Relaxed structures from a DFT study of the (20-25)[1-210] symmetric tilt grain boundary in hcp Os

They can include metastable forms and reference structures, such as a clean host or a free molecule. Learned potentials proposed many of the starting structures, and made any amorphous part.

One form of the boundary (Os76), relaxed in r2SCAN:
76
Lattice="2.738 0 0 1.369 14.6673 0 0 0 26.8836" pbc="T T T"
Os 2.054 7.342 0.221
Os 2.054 11.108 0.368
Os 2.054 0.963 0.768
Os 2.054 4.831 0.873
Os 3.423 13.014 1.631
Os 3.423 9.278 1.706
Os 0.685 2.91 2.116
Os 0.685 6.795 2.48
Os 0.685 0.306 2.924
Os 2.054 11.104 3.178
Os 2.054 4.833 3.496
Os 2.054 2.246 4.236
Os 2.054 8.582 4.156
Os 3.423 13.135 4.233
Os 0.685 0.352 5.539
Os 0.685 4.12 5.539
Os 0.685 6.76 5.539
Os 3.423 10.577 5.539
Os 2.054 2.246 6.841
Os 3.423 13.135 6.844
Os 2.054 8.582 6.921
Os 2.054 4.833 7.581
Os 2.054 11.104 7.899
Os 0.685 0.306 8.153
Os 0.685 6.795 8.597
Os 0.685 2.91 8.961
Os 3.423 9.278 9.371
Os 3.423 13.014 9.446
Os 2.054 4.831 10.204
Os 2.054 0.963 10.309
Os 2.054 11.108 10.709
Os 2.054 7.342 10.856
Os 0.685 2.917 11.582
Os 2.054 13.689 11.588
Os 3.423 9.204 12.122
Os 0.685 5.463 12.397
Os 2.054 0.978 12.93
Os 3.423 11.75 12.937
Os 2.054 7.325 13.663
Os 2.054 3.559 13.81
Os 2.054 13.704 14.21
Os 2.054 9.836 14.315
Os 0.685 1.654 15.073
Os 0.685 5.389 15.148
Os 3.423 11.757 15.558
Os 3.423 7.873 15.921
Os 3.423 14.361 16.366
Os 2.054 3.564 16.619
Os 2.054 9.835 16.938
Os 2.054 6.085 17.598
Os 0.685 1.533 17.675
Os 2.054 12.421 17.678
Os 0.685 4.09 18.98
Os 3.423 7.907 18.98
Os 3.423 10.547 18.98
Os 3.423 14.315 18.98
Os 0.685 1.533 20.285
Os 2.054 12.421 20.282
Os 2.054 6.085 20.363
Os 2.054 9.835 21.023
Os 2.054 3.564 21.341
Os 3.423 14.361 21.595
Os 3.423 7.873 22.039
Os 3.423 11.757 22.403
Os 0.685 5.389 22.813
Os 0.685 1.654 22.888
Os 2.054 9.836 23.646
Os 2.054 13.704 23.751
Os 2.054 3.559 24.151
Os 2.054 7.325 24.298
Os 2.054 0.978 25.03
Os 3.423 11.75 25.024
Os 0.685 5.463 25.564
Os 3.423 9.204 25.839
Os 0.685 2.917 26.378
Os 2.054 13.689 26.372

One form of the boundary (Os66), relaxed in r2SCAN:
66
Lattice="2.738 0 0 1.369 14.6673 0 0 0 23.4336" pbc="T T T"
Os 1.369 7.932 0.12
Os 1.369 11.708 0.063
Os 1.369 1.534 0.44
Os 1.369 5.348 0.866
Os 2.738 13.64 1.322
Os 2.738 9.839 1.447
Os 2.738 3.383 1.923
Os 2.738 7.256 2.282
Os 2.738 0.87 2.698
Os 1.369 11.766 2.784
Os 1.369 5.324 3.467
Os 1.369 9.25 3.691
Os 2.738 13.707 4.004
Os 1.369 2.785 4.121
Os 2.738 7.278 4.899
Os 2.738 11.145 5.116
Os 2.738 0.83 5.35
Os 2.738 4.631 5.637
Os 1.369 9.142 6.354
Os 2.738 13.634 6.658
Os 1.369 2.652 6.862
Os 1.369 6.491 6.996
Os 1.369 11.544 7.415
Os 2.738 0.572 8.172
Os 2.738 4.425 8.256
Os 2.738 9.652 8.587
Os 2.738 6.887 9.188
Os 2.738 13.162 9.425
Os 1.369 2.46 9.567
Os 1.369 4.948 10.462
Os 1.369 8.648 10.51
Os 2.738 0.423 10.817
Os 1.369 11.246 10.841
Os 2.738 2.959 11.779
Os 2.738 6.735 11.837
Os 2.738 13.134 12.157
Os 2.738 9.319 12.583
Os 1.369 1.028 13.039
Os 1.369 4.828 13.164
Os 1.369 11.284 13.639
Os 1.369 7.412 13.999
Os 1.369 13.797 14.415
Os 2.738 2.902 14.501
Os 2.738 9.343 15.184
Os 2.738 5.417 15.408
Os 1.369 0.96 15.721
Os 2.738 11.882 15.838
Os 1.369 7.389 16.616
Os 1.369 3.522 16.833
Os 1.369 13.837 17.067
Os 1.369 10.036 17.353
Os 2.738 5.525 18.071
Os 1.369 1.033 18.375
Os 2.738 12.015 18.578
Os 2.738 8.176 18.712
Os 2.738 3.123 19.132
Os 1.369 14.095 19.889
Os 1.369 10.242 19.973
Os 1.369 5.015 20.304
Os 1.369 7.78 20.905
Os 1.369 1.506 21.142
Os 2.738 12.207 21.284
Os 2.738 6.019 22.226
Os 2.738 9.719 22.179
Os 1.369 14.245 22.534
Os 2.738 3.421 22.558

One form of the boundary (Os72), relaxed in r2SCAN:
72
Lattice="2.738 0 0 1.369 14.6673 0 0 0 25.4796" pbc="T T T"
Os 2.054 6.68 0.182
Os 2.054 10.558 0.398
Os 2.054 0.329 0.812
Os 2.054 4.12 0.809
Os 3.423 8.621 1.591
Os 3.423 12.447 1.752
Os 0.685 2.221 2.162
Os 0.685 6.046 2.323
Os 2.054 10.547 3.105
Os 2.054 14.339 3.101
Os 2.054 4.11 3.516
Os 2.054 7.987 3.732
Os 2.054 1.555 4.359
Os 3.423 12.499 4.465
Os 0.685 6.067 4.922
Os 3.423 9.998 5.333
Os 0.685 3.484 5.69
Os 2.054 14.295 5.959
Os 2.054 8.012 6.315
Os 2.054 1.65 6.993
Os 2.054 5.4 7.026
Os 2.054 11.777 6.961
Os 0.685 3.5 8.327
Os 0.685 7.269 8.327
Os 3.423 9.928 8.327
Os 3.423 13.784 8.327
Os 2.054 5.4 9.627
Os 2.054 1.65 9.661
Os 2.054 11.777 9.692
Os 2.054 8.012 10.339
Os 2.054 14.295 10.694
Os 0.685 3.484 10.963
Os 3.423 9.998 11.321
Os 0.685 6.067 11.731
Os 3.423 12.499 12.188
Os 2.054 1.555 12.294
Os 2.054 7.987 12.922
Os 2.054 4.11 13.138
Os 2.054 10.547 13.549
Os 2.054 14.339 13.552
Os 0.685 6.046 14.33
Os 0.685 2.221 14.492
Os 3.423 12.447 14.902
Os 3.423 8.621 15.063
Os 2.054 0.329 15.841
Os 2.054 4.12 15.844
Os 2.054 10.558 16.256
Os 2.054 6.68 16.471
Os 2.054 13.112 17.099
Os 0.685 2.168 17.205
Os 3.423 8.6 17.662
Os 0.685 4.669 18.072
Os 3.423 11.184 18.43
Os 2.054 0.372 18.699
Os 2.054 6.655 19.055
Os 2.054 2.89 19.701
Os 2.054 13.017 19.732
Os 2.054 9.267 19.766
Os 0.685 0.883 21.067
Os 0.685 4.739 21.067
Os 3.423 7.398 21.067
Os 3.423 11.167 21.067
Os 2.054 2.89 22.432
Os 2.054 9.267 22.367
Os 2.054 13.017 22.401
Os 2.054 6.655 23.079
Os 2.054 0.372 23.434
Os 3.423 11.184 23.703
Os 0.685 4.669 24.061
Os 3.423 8.6 24.471
Os 0.685 2.168 24.928
Os 2.054 13.112 25.034

One form of the boundary (Os68), relaxed in r2SCAN:
68
Lattice="2.738 0 0 1.369 14.6673 0 0 0 24.1468" pbc="T T T"
Os 2.054 10.52 0.207
Os 2.054 4.185 0.749
Os 2.054 0.377 0.76
Os 3.423 8.627 1.416
Os 3.423 12.425 1.626
Os 0.685 2.28 2.129
Os 0.685 6.124 2.19
Os 2.054 10.482 2.901
Os 2.054 14.356 2.956
Os 2.054 4.245 3.388
Os 2.054 7.996 3.666
Os 3.423 12.406 4.265
Os 2.054 1.674 4.422
Os 0.685 6.199 4.948
Os 3.423 9.888 5.121
Os 0.685 3.688 5.502
Os 2.054 14.249 5.538
Os 2.054 7.865 6.425
Os 2.054 11.794 6.542
Os 0.685 1.623 6.926
Os 2.054 3.83 7.791
Os 0.685 6.107 7.852
Os 3.423 9.962 7.88
Os 3.423 13.834 7.863
Os 2.054 1.581 9.058
Os 2.054 11.813 9.21
Os 2.054 7.832 9.306
Os 0.685 3.535 10.111
Os 2.054 14.312 10.16
Os 3.423 9.865 10.603
Os 0.685 6.108 10.765
Os 3.423 12.386 11.496
Os 2.054 1.578 11.572
Os 2.054 7.961 12.029
Os 2.054 4.148 12.281
Os 2.054 10.482 12.822
Os 2.054 14.29 12.833
Os 0.685 6.04 13.489
Os 0.685 2.242 13.699
Os 3.423 12.388 14.203
Os 3.423 8.543 14.263
Os 2.054 0.311 15.03
Os 2.054 4.185 14.974
Os 2.054 10.422 15.461
Os 2.054 6.672 15.74
Os 0.685 2.261 16.338
Os 2.054 12.993 16.496
Os 3.423 8.468 17.021
Os 0.685 4.779 17.194
Os 2.054 0.418 17.611
Os 3.423 10.98 17.575
Os 2.054 6.802 18.498
Os 2.054 2.874 18.615
Os 3.423 13.045 18.999
Os 0.685 0.833 19.937
Os 3.423 8.561 19.926
Os 2.054 10.837 19.864
Os 0.685 4.705 19.953
Os 2.054 13.086 21.131
Os 2.054 2.854 21.283
Os 2.054 6.836 21.38
Os 2.054 0.356 22.234
Os 3.423 11.133 22.185
Os 0.685 4.803 22.677
Os 3.423 8.559 22.839
Os 0.685 2.281 23.569
Os 2.054 13.089 23.645
Os 2.054 6.707 24.103

The cleaved cell (Os66, net moment 0.3 μB), relaxed in r2SCAN:
66
Lattice="2.738 0 0 1.369 14.6673 0 0 0 36.4336" pbc="T T F"
Os 2.74 4.239 6.56
Os 2.74 6.804 7.357
Os 1.371 2.441 7.872
Os 2.74 13.131 7.987
Os 1.371 8.689 8.526
Os 1.371 4.93 8.613
Os 2.74 0.427 9.056
Os 1.371 11.289 9.224
Os 2.74 6.839 9.894
Os 2.74 2.994 10.034
Os 2.74 13.166 10.509
Os 2.74 9.351 10.717
Os 1.371 1.072 11.304
Os 1.371 4.88 11.323
Os 1.371 11.275 11.923
Os 1.371 7.448 12.13
Os 2.74 2.946 12.707
Os 1.371 13.82 12.696
Os 2.74 9.37 13.367
Os 2.74 5.471 13.573
Os 1.371 1.023 13.981
Os 2.74 11.906 14.093
Os 1.371 7.421 14.792
Os 1.371 3.578 15.028
Os 1.371 13.864 15.324
Os 1.371 10.047 15.551
Os 2.74 5.564 16.263
Os 1.371 1.07 16.622
Os 2.74 12.034 16.802
Os 2.74 8.187 16.91
Os 2.74 3.165 17.322
Os 1.371 14.109 18.11
Os 1.371 10.246 18.176
Os 1.371 5.044 18.501
Os 1.371 7.773 19.108
Os 1.371 1.528 19.389
Os 2.74 12.22 19.501
Os 2.74 9.721 20.377
Os 2.74 6.007 20.457
Os 2.74 3.413 20.794
Os 1.371 14.26 20.766
Os 1.371 7.93 21.745
Os 1.371 11.731 21.697
Os 1.371 1.555 22.115
Os 1.371 5.341 22.546
Os 2.74 9.853 23.033
Os 2.74 13.664 22.993
Os 2.74 3.388 23.619
Os 2.74 7.229 23.919
Os 2.74 0.88 24.388
Os 1.371 11.791 24.409
Os 1.371 5.317 25.214
Os 1.371 9.23 25.213
Os 2.74 13.708 25.698
Os 1.371 2.8 25.818
Os 2.74 7.257 26.534
Os 2.74 11.164 26.677
Os 2.74 0.896 27.096
Os 2.74 4.746 27.455
Os 1.371 9.175 27.763
Os 2.74 13.49 28.38
Os 1.371 2.65 28.461
Os 1.371 6.852 28.744
Os 1.371 11.327 29.011
Os 2.74 0.665 29.596
Os 2.74 8.928 29.873

The cleaved cell (Os66, net moment 0.4 μB), relaxed in r2SCAN:
66
Lattice="2.738 0 0 1.369 14.6673 0 0 0 36.4336" pbc="T T F"
Os 2.74 0.447 6.638
Os 2.74 10.618 7.216
Os 2.74 6.783 7.356
Os 1.371 2.331 7.828
Os 2.74 13.213 7.817
Os 1.371 8.74 8.389
Os 1.371 4.94 8.573
Os 2.74 0.433 9.124
Os 1.371 11.273 9.276
Os 2.74 6.752 9.901
Os 2.74 2.989 10.013
Os 2.74 13.182 10.513
Os 2.74 9.324 10.661
Os 1.371 1.089 11.342
Os 1.371 4.875 11.292
Os 1.371 11.248 11.932
Os 1.371 7.427 12.099
Os 2.74 2.955 12.72
Os 1.371 13.805 12.691
Os 2.74 9.361 13.34
Os 2.74 5.467 13.542
Os 1.371 1.004 13.984
Os 2.74 11.911 14.101
Os 1.371 7.418 14.768
Os 1.371 3.574 15.002
Os 1.371 13.856 15.333
Os 1.371 10.036 15.551
Os 2.74 5.558 16.229
Os 1.371 1.051 16.639
Os 2.74 11.991 16.787
Os 2.74 8.17 16.893
Os 2.74 3.156 17.274
Os 1.371 14.112 18.142
Os 1.371 10.233 18.179
Os 1.371 5.018 18.463
Os 1.371 7.765 19.096
Os 1.371 1.453 19.417
Os 2.74 12.192 19.505
Os 2.74 5.99 20.404
Os 2.74 9.692 20.392
Os 2.74 3.393 20.834
Os 1.371 14.226 20.778
Os 1.371 7.887 21.748
Os 1.371 11.685 21.711
Os 1.371 1.5 22.143
Os 1.371 5.303 22.48
Os 2.74 13.614 22.996
Os 2.74 9.8 23.094
Os 2.74 3.357 23.599
Os 2.74 7.225 23.899
Os 2.74 0.843 24.41
Os 1.371 11.75 24.415
Os 1.371 5.273 25.091
Os 1.371 9.187 25.308
Os 2.74 13.676 25.711
Os 1.371 2.744 25.804
Os 2.74 7.223 26.523
Os 2.74 11.064 26.752
Os 2.74 0.84 27.119
Os 2.74 4.653 27.297
Os 1.371 9.046 27.907
Os 2.74 13.389 28.195
Os 1.371 2.781 28.448
Os 1.371 6.491 28.67
Os 1.371 11.372 28.94
Os 2.74 4.572 29.796
